Relaxed crystal structures

Mg3Al14O24 (Cm), relaxed in r2SCAN:
{"group": "Cm", "cell": {"a": 18.573, "b": 5.679, "c": 8.019, "beta": 114.62}, "sites": [["Mg", "2a", 0, 0, 0], ["Mg", "2a", 0.1724, 0, 0.4174], ["Mg", "2a", 0.5067, 0, 0.755], ["Al", "2a", 0.0913, 0, 0.7106], ["Al", "2a", 0.3333, 0, 0.3383], ["Al", "2a", 0.4166, 0, 0.0467], ["Al", "2a", 0.588, 0, 0.2076], ["Al", "2a", 0.668, 0, 0.672], ["Al", "2a", 0.752, 0, 0.3736], ["Al", "2a", 0.8396, 0, 0.0851], ["Al", "2a", 0.9195, 0, 0.5448], ["Al", "4b", 0.004, 0.2481, 0.3804], ["Al", "4b", 0.1732, 0.2453, 0.0374], ["Al", "4b", 0.3337, 0.242, 0.7231], ["O", "2a", 0.0773, 0, 0.462], ["O", "2a", 0.0963, 0, 0.953], ["O", "2a", 0.2467, 0, 0.1356], ["O", "2a", 0.2669, 0, 0.6333], ["O", "2a", 0.4134, 0, 0.8079], ["O", "2a", 0.4235, 0, 0.2989], ["O", "2a", 0.5816, 0, 0.4526], ["O", "2a", 0.5979, 0, 0.9872], ["O", "2a", 0.7517, 0, 0.1263], ["O", "2a", 0.7557, 0, 0.6238], ["O", "2a", 0.9064, 0, 0.7604], ["O", "2a", 0.9242, 0, 0.3048], ["O", "4b", 0.0005, 0.2216, 0.608], ["O", "4b", 0.0052, 0.2798, 0.151], ["O", "4b", 0.1614, 0.2519, 0.7937], ["O", "4b", 0.1711, 0.2807, 0.279], ["O", "4b", 0.3358, 0.2706, 0.4615], ["O", "4b", 0.3471, 0.2528, 0.9654]]}

Al12O17 (P63/mmc), relaxed in r2SCAN:
{"group": "P6_3/mmc", "cell": {"a": 5.596, "c": 22.769}, "sites": [["Al", "2d", "2/3", "1/3", 0.25], ["Al", "12k", 0.8327, 0.6654, 0.1058], ["Al", "4f", "1/3", "2/3", 0.0247], ["Al", "4f", "1/3", "2/3", 0.1755], ["Al", "2a", 0, 0, 0], ["O", "12k", 0.1571, 0.3142, 0.0493], ["O", "12k", 0.5021, 0.0042, 0.1443], ["O", "4f", "2/3", "1/3", 0.055], ["O", "4e", 0, 0, 0.1401], ["O", "2c", "1/3", "2/3", 0.25]]}

Mg8Al16O31 (R3m), relaxed in r2SCAN:
{"group": "R3m", "cell": {"a": 11.436, "c": 13.966}, "sites": [["Mg", "3a", 0, 0, 0.125], ["Mg", "3a", 0, 0, 0.863], ["Mg", "9b", 0.1666, 0.8334, 0.4451], ["Mg", "9b", 0.833, 0.167, 0.5292], ["Al", "3a", 0, 0, 0.4867], ["Al", "9b", 0.8332, 0.1668, 0.1537], ["Al", "9b", 0.9164, 0.0836, 0.3196], ["Al", "9b", 0.0834, 0.9166, 0.6536], ["Al", "18c", 0.6666, 0.0845, 0.321], ["O", "9b", 0.1669, 0.8331, 0.5841], ["O", "9b", 0.9083, 0.0917, 0.0671], ["O", "9b", 0.0739, 0.9261, 0.3975], ["O", "18c", 0.3514, 0.4257, 0.3991], ["O", "3a", 0, 0, 0.7235], ["O", "9b", 0.8336, 0.1664, 0.3904], ["O", "9b", 0.0924, 0.9076, 0.9083], ["O", "9b", 0.9257, 0.0743, 0.5743], ["O", "18c", 0.6482, 0.575, 0.5749]]}

Al32O45 (R32), relaxed in r2SCAN:
{"group": "R32", "cell": {"a": 4.756, "c": 103.683}, "sites": [["Al", "6c", 0, 0, 0.0123], ["Al", "6c", 0, 0, 0.6737], ["Al", "6c", 0, 0, 0.6998], ["Al", "6c", 0, 0, 0.3619], ["Al", "6c", 0, 0, 0.3874], ["Al", "6c", 0, 0, 0.0494], ["Al", "6c", 0, 0, 0.075], ["Al", "6c", 0, 0, 0.737], ["Al", "6c", 0, 0, 0.7625], ["Al", "6c", 0, 0, 0.4245], ["Al", "6c", 0, 0, 0.4501], ["Al", "6c", 0, 0, 0.1121], ["Al", "6c", 0, 0, 0.1376], ["Al", "6c", 0, 0, 0.7997], ["Al", "6c", 0, 0, 0.8252], ["Al", "6c", 0, 0, 0.4872], ["O", "18f", 0.9727, 0.3312, 0.0205], ["O", "18f", 0.0268, 0.6663, 0.0413], ["O", "18f", 0.3064, 0, 0.0622], ["O", "18f", 0.3602, 0.3333, 0.0831], ["O", "18f", 0.6398, 0.6667, 0.104], ["O", "18f", 0.6936, 0, 0.1249], ["O", "18f", 0.9731, 0.3333, 0.1458], ["O", "9e", 0.6936, 0, 0.5]]}

MgAl10O15 (P3), relaxed in r2SCAN:
{"group": "P3", "cell": {"a": 4.796, "c": 12.221}, "sites": [["Mg", "1a", 0, 0, 0], ["Al", "1a", 0, 0, 0.2363], ["Al", "1a", 0, 0, 0.4446], ["Al", "1a", 0, 0, 0.7617], ["Al", "1b", "1/3", "2/3", 0.1138], ["Al", "1b", "1/3", "2/3", 0.4012], ["Al", "1b", "1/3", "2/3", 0.6182], ["Al", "1b", "1/3", "2/3", 0.9071], ["Al", "1c", "2/3", "1/3", 0.2474], ["Al", "1c", "2/3", "1/3", 0.578], ["Al", "1c", "2/3", "1/3", 0.793], ["O", "3d", 0.028, 0.6675, 0.5115], ["O", "3d", 0.3122, 0.0027, 0.3337], ["O", "3d", 0.3145, 0.3011, 0.865], ["O", "3d", 0.3305, 0.3093, 0.1552], ["O", "3d", 0.3591, 0.0248, 0.6885]]}

MgAl30O45 (R3), relaxed in r2SCAN:
{"group": "R3", "cell": {"a": 4.771, "c": 101.633}, "sites": [["Mg", "3a", 0, 0, 0.6676], ["Al", "3a", 0, 0, 0.0123], ["Al", "3a", 0, 0, 0.9875], ["Al", "3a", 0, 0, 0.6965], ["Al", "3a", 0, 0, 0.3595], ["Al", "3a", 0, 0, 0.3852], ["Al", "3a", 0, 0, 0.0472], ["Al", "3a", 0, 0, 0.0732], ["Al", "3a", 0, 0, 0.735], ["Al", "3a", 0, 0, 0.7611], ["Al", "3a", 0, 0, 0.423], ["Al", "3a", 0, 0, 0.4491], ["Al", "3a", 0, 0, 0.111], ["Al", "3a", 0, 0, 0.137], ["Al", "3a", 0, 0, 0.7989], ["Al", "3a", 0, 0, 0.825], ["Al", "3a", 0, 0, 0.4869], ["Al", "3a", 0, 0, 0.5129], ["Al", "3a", 0, 0, 0.1748], ["Al", "3a", 0, 0, 0.2009], ["Al", "3a", 0, 0, 0.8628], ["Al", "3a", 0, 0, 0.8889], ["Al", "3a", 0, 0, 0.5507], ["Al", "3a", 0, 0, 0.5768], ["Al", "3a", 0, 0, 0.2387], ["Al", "3a", 0, 0, 0.2648], ["Al", "3a", 0, 0, 0.9266], ["Al", "3a", 0, 0, 0.9528], ["Al", "3a", 0, 0, 0.6143], ["Al", "3a", 0, 0, 0.6394], ["Al", "3a", 0, 0, 0.3047], ["O", "9b", 0.9814, 0.3468, 0.0175], ["O", "9b", 0.0253, 0.6673, 0.0388], ["O", "9b", 0.3061, -0.0004, 0.0601], ["O", "9b", 0.3606, 0.3335, 0.0814], ["O", "9b", 0.6396, 0.6668, 0.1027], ["O", "9b", 0.6938, 0.0001, 0.124], ["O", "9b", 0.9729, 0.3334, 0.1453], ["O", "9b", 0.0272, 0.6668, 0.1665], ["O", "9b", 0.3063, 0.0001, 0.1878], ["O", "9b", 0.3605, 0.3334, 0.2091], ["O", "9b", 0.6396, 0.6668, 0.2304], ["O", "9b", 0.6939, 0, 0.2517], ["O", "9b", 0.9731, 0.3344, 0.2729], ["O", "9b", 0.0233, 0.6694, 0.2944], ["O", "9b", 0.3113, 0.975, 0.3159]]}

Al3O4 (C2), relaxed in r2SCAN:
{"group": "C2", "cell": {"a": 8.242, "b": 4.738, "c": 12.946, "beta": 90.32}, "sites": [["Al", "4c", 0.0012, 0, 0.1023], ["Al", "4c", 0.0038, 0.998, 0.3991], ["Al", "4c", 0.1641, 0.4988, 0.7305], ["Al", "4c", 0.1663, 0.4997, 0.9349], ["Al", "4c", 0.1688, 0.5002, 0.2332], ["Al", "4c", 0.1722, 0.4919, 0.4413], ["O", "2a", 0, 0.3065, 0], ["O", "2b", 0, 0.6942, 0.5], ["O", "4c", 0.0117, 0.6531, 0.8323], ["O", "4c", 0.0165, 0.3452, 0.3347], ["O", "4c", 0.1531, 0.8465, 0], ["O", "4c", 0.1652, 0.1933, 0.8326], ["O", "4c", 0.1703, 0.807, 0.3351], ["O", "4c", 0.1767, 0.8474, 0.666], ["O", "4c", 0.1818, 0.1533, 0.1674]]}

Mg4Al11O20 (R-3m), relaxed in r2SCAN:
{"group": "R-3m", "cell": {"a": 5.737, "c": 69.447}, "sites": [["Al", "6c", 0, 0, 0.0187], ["Mg", "6c", 0, 0, 0.3751], ["Mg", "6c", 0, 0, 0.4242], ["Mg", "6c", 0, 0, 0.7748], ["Mg", "6c", 0, 0, 0.8248], ["Al", "6c", 0, 0, 0.0997], ["Al", "6c", 0, 0, 0.2988], ["Al", "3b", 0, 0, 0.5], ["Al", "9e", 0.5, 0, 0], ["Al", "18h", 0.5011, 0.4989, 0.3994], ["Al", "18h", 0.5, 0.5, 0.7998], ["O", "6c", 0, 0, 0.0501], ["O", "6c", 0, 0, 0.3467], ["O", "6c", 0, 0, 0.4523], ["O", "6c", 0, 0, 0.7471], ["O", "6c", 0, 0, 0.8528], ["O", "18h", 0.8123, 0.1877, 0.0173], ["O", "18h", 0.815, 0.185, 0.216], ["O", "18h", 0.8138, 0.1862, 0.4151], ["O", "18h", 0.8163, 0.1837, 0.6155], ["O", "18h", 0.815, 0.185, 0.8156]]}

MgAl28O42 (P3), relaxed in r2SCAN:
{"group": "P3", "cell": {"a": 4.772, "c": 31.701}, "sites": [["Mg", "1c", "2/3", "1/3", 0.0029], ["Al", "1a", 0, 0, 0.0392], ["Al", "1a", 0, 0, 0.96], ["Al", "1c", "2/3", "1/3", 0.0954], ["Al", "1b", "1/3", "2/3", 0.0835], ["Al", "1b", "1/3", "2/3", 0.1662], ["Al", "1a", 0, 0, 0.1511], ["Al", "1a", 0, 0, 0.2345], ["Al", "1c", "2/3", "1/3", 0.219], ["Al", "1c", "2/3", "1/3", 0.3026], ["Al", "1b", "1/3", "2/3", 0.2873], ["Al", "1b", "1/3", "2/3", 0.3709], ["Al", "1a", 0, 0, 0.3555], ["Al", "1a", 0, 0, 0.4391], ["Al", "1c", "2/3", "1/3", 0.4238], ["Al", "1c", "2/3", "1/3", 0.5073], ["Al", "1b", "1/3", "2/3", 0.492], ["Al", "1b", "1/3", "2/3", 0.5756], ["Al", "1a", 0, 0, 0.5602], ["Al", "1a", 0, 0, 0.6438], ["Al", "1c", "2/3", "1/3", 0.6285], ["Al", "1c", "2/3", "1/3", 0.712], ["Al", "1b", "1/3", "2/3", 0.6967], ["Al", "1b", "1/3", "2/3", 0.7804], ["Al", "1a", 0, 0, 0.7648], ["Al", "1a", 0, 0, 0.8487], ["Al", "1c", "2/3", "1/3", 0.8323], ["Al", "1c", "2/3", "1/3", 0.9125], ["Al", "1b", "1/3", "2/3", 0.9083], ["O", "3d", 0.9814, 0.3469, 0.0558], ["O", "3d", 0.0253, 0.6673, 0.124], ["O", "3d", 0.3061, -0.0004, 0.1925], ["O", "3d", 0.3606, 0.3335, 0.2607], ["O", "3d", 0.6396, 0.6668, 0.329], ["O", "3d", 0.6939, 0.0001, 0.3972], ["O", "3d", 0.9729, 0.3334, 0.4654], ["O", "3d", 0.0272, 0.6668, 0.5337], ["O", "3d", 0.3063, 0.0001, 0.6019], ["O", "3d", 0.3605, 0.3334, 0.6701], ["O", "3d", 0.6395, 0.6667, 0.7384], ["O", "3d", 0.6947, 0.001, 0.8065], ["O", "3d", 0.9794, 0.3361, 0.8752], ["O", "3d", -0.003, 0.6417, 0.9442]]}

MgAl28O42 (P3), relaxed in PBE0:
{"group": "P3", "cell": {"a": 4.766, "c": 31.656}, "sites": [["Mg", "1c", "2/3", "1/3", 0.0029], ["Al", "1a", 0, 0, 0.0393], ["Al", "1a", 0, 0, 0.9598], ["Al", "1c", "2/3", "1/3", 0.0954], ["Al", "1b", "1/3", "2/3", 0.0835], ["Al", "1b", "1/3", "2/3", 0.1661], ["Al", "1a", 0, 0, 0.1511], ["Al", "1a", 0, 0, 0.2345], ["Al", "1c", "2/3", "1/3", 0.219], ["Al", "1c", "2/3", "1/3", 0.3026], ["Al", "1b", "1/3", "2/3", 0.2873], ["Al", "1b", "1/3", "2/3", 0.3708], ["Al", "1a", 0, 0, 0.3555], ["Al", "1a", 0, 0, 0.4391], ["Al", "1c", "2/3", "1/3", 0.4238], ["Al", "1c", "2/3", "1/3", 0.5073], ["Al", "1b", "1/3", "2/3", 0.492], ["Al", "1b", "1/3", "2/3", 0.5755], ["Al", "1a", 0, 0, 0.5602], ["Al", "1a", 0, 0, 0.6438], ["Al", "1c", "2/3", "1/3", 0.6284], ["Al", "1c", "2/3", "1/3", 0.712], ["Al", "1b", "1/3", "2/3", 0.6967], ["Al", "1b", "1/3", "2/3", 0.7804], ["Al", "1a", 0, 0, 0.7648], ["Al", "1a", 0, 0, 0.8486], ["Al", "1c", "2/3", "1/3", 0.8323], ["Al", "1c", "2/3", "1/3", 0.9125], ["Al", "1b", "1/3", "2/3", 0.9082], ["O", "3d", 0.9814, 0.3472, 0.0557], ["O", "3d", 0.0254, 0.6675, 0.124], ["O", "3d", 0.306, -0.0004, 0.1925], ["O", "3d", 0.3607, 0.3335, 0.2607], ["O", "3d", 0.6395, 0.6668, 0.3289], ["O", "3d", 0.694, 0.0001, 0.3972], ["O", "3d", 0.9728, 0.3335, 0.4654], ["O", "3d", 0.0273, 0.6668, 0.5336], ["O", "3d", 0.3061, 0.0001, 0.6019], ["O", "3d", 0.3606, 0.3334, 0.6701], ["O", "3d", 0.6393, 0.6667, 0.7383], ["O", "3d", 0.6948, 0.0011, 0.8064], ["O", "3d", 0.9793, 0.336, 0.8752], ["O", "3d", -0.003, 0.6413, 0.9442]]}

MgAl28O42 (R3), relaxed in r2SCAN:
{"group": "R3", "cell": {"a": 4.782, "c": 96.509}, "sites": [["Mg", "3a", 0, 0, 0.3207], ["Al", "3a", 0, 0, 0.0148], ["Al", "3a", 0, 0, 0.9883], ["Al", "3a", 0, 0, 0.3643], ["Al", "3a", 0, 0, 0.4055], ["Al", "3a", 0, 0, 0.433], ["Al", "3a", 0, 0, 0.4727], ["Al", "3a", 0, 0, 0.5002], ["Al", "3a", 0, 0, 0.5399], ["Al", "3a", 0, 0, 0.5674], ["Al", "3a", 0, 0, 0.6072], ["Al", "3a", 0, 0, 0.6348], ["Al", "3a", 0, 0, 0.6948], ["Al", "3a", 0, 0, 0.7216], ["Al", "3a", 0, 0, 0.7613], ["Al", "3a", 0, 0, 0.7888], ["Al", "3a", 0, 0, 0.8285], ["Al", "3a", 0, 0, 0.8559], ["Al", "3a", 0, 0, 0.8957], ["Al", "3a", 0, 0, 0.9231], ["Al", "3a", 0, 0, 0.9624], ["Al", "3a", 0, 0, 0.0499], ["Al", "3a", 0, 0, 0.0774], ["Al", "3a", 0, 0, 0.117], ["Al", "3a", 0, 0, 0.1445], ["Al", "3a", 0, 0, 0.1842], ["Al", "3a", 0, 0, 0.2117], ["Al", "3a", 0, 0, 0.2514], ["Al", "3a", 0, 0, 0.2789], ["O", "9b", 0.0106, 0.6539, 0.0191], ["O", "9b", 0.9767, 0.335, 0.0414], ["O", "9b", 0.6948, 0.0018, 0.0639], ["O", "9b", 0.6398, 0.6676, 0.0863], ["O", "9b", 0.361, 0.3343, 0.1087], ["O", "9b", 0.3066, 0.001, 0.1311], ["O", "9b", 0.0277, 0.6676, 0.1535], ["O", "9b", 0.9733, 0.3343, 0.1759], ["O", "9b", 0.6943, 0.001, 0.1983], ["O", "9b", 0.6399, 0.6676, 0.2207], ["O", "9b", 0.361, 0.3342, 0.2431], ["O", "9b", 0.3068, 0.001, 0.2655], ["O", "9b", 0.0279, 0.6685, 0.2878], ["O", "9b", 0.9809, 0.3506, 0.3106]]}
